Relaxed structures from a DFT study of these cases:
- bulk polar (Pca21) Hf0.5Zr0.5O2; ordered alloy, stress-free
- bulk fcc Ir; stress-free
- a shorted capacitor of polar (Pca21) Hf0.5Zr0.5O2 (001) between Ir(111) electrodes; 8 cation planes thick, ordered alloy, fcc Ir strained to fit the film, abrupt single-domain model

They can include metastable forms, forms that only their symmetry keeps from distorting, and reference structures, such as a clean host or a free molecule. Many lattices were held, and may come from another functional. Learned potentials proposed many of the starting structures, and made any amorphous part.

A periodic stack of film and electrode (24 Hf, 65 Ir, 96 O and 24 Zr atoms), relaxed in r2SCAN+rVV10 with its third lattice vector free:
209
Lattice="5.2469 5.0351 0 -5.2423 10.0702 0 1.6011 -2.2694 32.2647" pbc="T T T"
Hf 0.088 4.965 0.027
Zr -2.742 7.562 0.009
O -1.735 5.905 0.525
O -1.777 10.918 0.533
O 0.827 11.528 0.618
O 0.886 1.519 0.729
O 3.48 5.965 0.967
O -1.136 3.563 1.115
O 0.899 6.471 1.084
O -3.841 8.985 1.068
O -1.15 13.587 1.127
O 1.508 3.926 1.218
O -1.173 8.542 1.227
O 1.393 8.938 1.265
Zr -2.433 10.008 2.426
Hf 0.206 12.65 2.438
Hf 0.181 2.565 2.47
Zr -2.384 4.922 2.453
Zr 2.795 4.96 2.609
Hf 0.224 7.656 2.624
O -3.255 6.67 3.07
O -0.652 10.968 3.145
O 1.972 1.611 3.179
O 4.608 5.943 3.282
O -0.701 5.955 3.253
O 1.939 6.621 3.385
O -1.369 3.559 3.715
O 3.894 3.551 3.735
O 1.201 3.929 3.749
O -1.367 8.653 3.747
O -4.004 8.994 3.681
O 1.285 9.045 3.791
Zr 2.482 2.58 5.041
Hf -0.137 4.946 5.037
Hf 5.13 4.918 5.037
Zr -2.746 7.618 5
Hf -0.14 9.98 5.035
Zr 2.507 7.641 5.104
O 0.737 1.583 5.749
O -1.913 5.904 5.702
O 3.375 5.902 5.733
O -1.888 10.944 5.697
O 0.72 11.692 5.676
O 0.708 6.645 5.758
O -1.166 3.574 6.292
O 4.065 3.552 6.285
O 1.427 3.97 6.282
O -1.184 8.59 6.278
O -3.809 8.993 6.26
O 1.405 9.024 6.313
Hf 0.22 2.599 7.566
Zr 2.838 4.945 7.573
Zr -2.415 4.954 7.583
Hf 0.203 7.646 7.576
Zr -2.415 9.979 7.561
Hf 0.213 12.676 7.552
O 1.986 1.642 8.221
O -0.641 5.927 8.246
O -3.269 6.683 8.211
O 1.987 6.685 8.204
O -0.626 10.957 8.217
O 4.614 5.926 8.252
O -1.333 3.561 8.823
O 3.915 3.557 8.825
O 1.265 3.98 8.822
O -1.341 8.61 8.815
O -3.984 9.02 8.815
O 1.268 9.019 8.831
Zr 2.484 2.602 10.106
Hf -0.134 4.919 10.09
Hf 5.104 4.939 10.093
Zr -2.761 7.643 10.092
Zr 2.496 7.622 10.095
Hf -0.13 9.983 10.082
O 0.696 1.632 10.745
O -1.92 5.887 10.713
O 3.317 5.87 10.706
O 0.688 6.668 10.715
O -1.913 10.922 10.707
O 0.706 11.712 10.741
O -1.199 8.598 11.339
O 1.402 9.019 11.343
O -1.193 3.548 11.362
O 4.045 3.554 11.37
O 1.399 3.987 11.357
O -3.837 9.027 11.365
Hf 0.229 2.586 12.628
Zr 2.841 4.935 12.636
Zr -2.415 4.957 12.585
Hf 0.208 7.624 12.565
Zr -2.396 10.01 12.611
Hf 0.219 12.707 12.618
O 2.062 1.719 13.14
O 2.012 6.736 13.138
O -0.605 5.87 13.197
O 4.639 5.859 13.179
O -3.223 6.737 13.203
O -0.55 10.91 13.182
O -1.339 3.547 13.882
O 3.954 3.537 13.939
O 1.298 4.019 13.886
O -1.292 8.569 13.868
O 1.293 9.019 13.873
O -3.962 9.064 13.924
Hf -0.178 4.878 15.082
Zr 2.446 7.607 15.067
Zr -2.762 7.681 15.086
Hf -0.124 9.957 15.062
Zr 2.457 2.598 15.152
Hf 5.051 5.002 15.167
O 0.531 1.857 15.345
O 3.117 5.75 15.459
O -1.944 10.823 15.453
O -1.983 5.843 15.6
O 0.577 6.707 15.575
O 0.701 11.732 15.656
O -1.27 8.605 16.441
O -1.338 3.494 16.476
O 3.981 3.474 16.495
O 1.265 4.093 16.47
O 1.298 8.98 16.455
O -3.883 9.078 16.463
O 2.128 1.888 17.388
O 4.74 5.722 17.361
Hf 0.205 2.529 17.489
Zr 2.837 4.979 17.538
Hf 0.107 7.469 17.464
Zr 2.728 10.048 17.504
Zr -2.394 10.135 17.481
Hf 0.266 12.636 17.523
O -0.608 5.623 17.936
O 1.949 6.756 17.927
O -3.024 6.966 17.913
O -0.411 10.78 17.891
Ir 1.231 3.89 20.043
Ir -0.763 5.486 20.048
Ir -2.837 7.043 20.042
Ir -0.032 10.882 20.007
Ir -1.173 2.781 20.092
Ir 5.64 3.577 20.111
Ir 1.673 6.67 20.061
Ir -0.405 8.219 20.092
Ir 2.014 9.326 20.089
Ir 0.793 1.206 20.192
Ir 3.21 2.384 20.173
Ir 3.64 5.053 20.219
Ir -2.447 9.731 20.167
Ir 4.741 2.279 22.333
Ir -1.711 4.228 22.296
Ir 0.717 5.39 22.305
Ir -1.323 6.913 22.263
Ir 1.098 8.071 22.321
Ir 1.493 10.784 22.274
Ir 2.326 1.131 22.403
Ir 0.3 2.674 22.384
Ir 2.721 3.83 22.396
Ir 3.133 6.55 22.366
Ir -3.344 8.454 22.365
Ir -0.914 9.637 22.37
Ir 5.16 5.014 22.45
Ir -2.216 5.671 24.543
Ir 3.827 1.023 24.619
Ir 1.809 2.571 24.625
Ir 4.233 3.73 24.627
Ir -0.203 4.124 24.582
Ir 2.217 5.272 24.616
Ir 4.64 6.445 24.626
Ir 0.206 6.825 24.58
Ir 2.625 7.99 24.595
Ir -1.808 8.382 24.556
Ir 0.615 9.551 24.561
Ir 1.002 12.246 24.577
Ir 1.413 -0.141 24.661
Ir -2.711 7.098 26.732
Ir -0.73 5.581 26.815
Ir -0.298 8.276 26.785
Ir 2.114 9.478 26.775
Ir 0.102 10.961 26.816
Ir 2.925 -0.262 26.902
Ir 0.896 1.302 26.934
Ir 3.322 2.458 26.9
Ir -1.135 2.864 26.864
Ir 5.753 3.59 26.885
Ir 1.306 4.031 26.868
Ir 3.749 5.187 26.914
Ir 1.709 6.734 26.874
Ir 4.908 2.212 29.01
Ir 0.717 5.54 29.025
Ir -3.094 8.242 29.016
Ir 1.201 8.245 29.037
Ir 2.414 1.224 29.094
Ir 0.342 2.813 29.072
Ir 2.801 3.902 29.068
Ir -1.735 4.478 29.062
Ir 5.331 4.981 29.104
Ir 3.233 6.665 29.08
Ir -0.861 9.601 29.137
Ir -1.185 7.042 29.964
Ir 1.574 10.787 29.999
O 5.227 1.824 30.976
O 2.829 3.919 31.035
O 5.608 4.574 31.026
O 0.42 6.019 31.006
O 2.537 1.233 31.083
O 3.116 6.734 31.088
Zr 4.135 0.314 32.183
Hf 6.593 2.811 32.242
Zr 4.013 5.188 32.226
Hf 1.55 7.543 32.227
